Relaxed point defects in ReW4Si10 (Immm)

Each is one defect in a periodic cell, named by the atoms that it adds and removes. Nearby atoms may have rearranged, and its site needn't be the most stable one. Unless it was free, the lattice is the bulk crystal's, which may come from another functional.

One interstitial H atom (HRe3Si30W12), relaxed in r2SCAN with the lattice free:
46
Lattice="-0.0001 0 7.7999 -8.0158 -4.827 -3.8998 -16.0315 -19.3078 -15.5994" pbc="T T T"
W -22.428 -22.525 -15.613
Si -20.832 -20.904 -14.337
Si -22.406 -22.524 -13.012
Si -19.2 -19.309 -13.005
W -20.83 -20.916 -11.714
W -17.583 -17.701 -11.714
Si -22.406 -22.523 -10.415
Si -19.201 -19.309 -10.422
Si -15.996 -16.095 -10.413
Si -20.812 -20.915 -9.102
Si -17.602 -17.702 -9.11
Si -14.394 -14.482 -9.108
Si -11.185 -11.405 -9.142
W -19.183 -19.309 -7.814
Re -15.993 -16.093 -7.814
W -12.814 -12.874 -7.814
Si -17.577 -17.714 -6.532
Si -14.396 -14.482 -6.515
Si -11.186 -11.28 -6.507
Si -15.996 -16.094 -5.213
Si -12.796 -12.875 -5.202
Si -9.587 -9.655 -5.207
W -14.418 -14.482 -3.918
W -11.165 -11.268 -3.907
Re -7.978 -8.043 -3.914
Si -12.817 -12.886 -2.638
Si -9.559 -9.655 -2.638
Si -6.375 -6.44 -2.615
Si -7.98 -8.042 -1.313
Si -7.977 -4.828 -1.309
Si -4.777 -4.828 -1.299
H -11.181 -9.655 -0.9
W -9.561 -9.655 -0.009
W -6.397 -6.439 -0.014
W -3.149 -3.214 -0.007
Si -7.98 -8.042 1.287
Si -7.975 -4.828 1.287
Si -4.8 -4.828 1.26
Si -1.546 -1.595 1.268
Si -6.375 -6.44 2.588
Si -3.169 -3.078 2.558
Re -7.973 -4.828 3.883
W -4.809 -4.828 3.893
W -1.552 -1.608 3.886
Si -3.17 -3.203 5.193
Si -1.57 -1.608 6.49
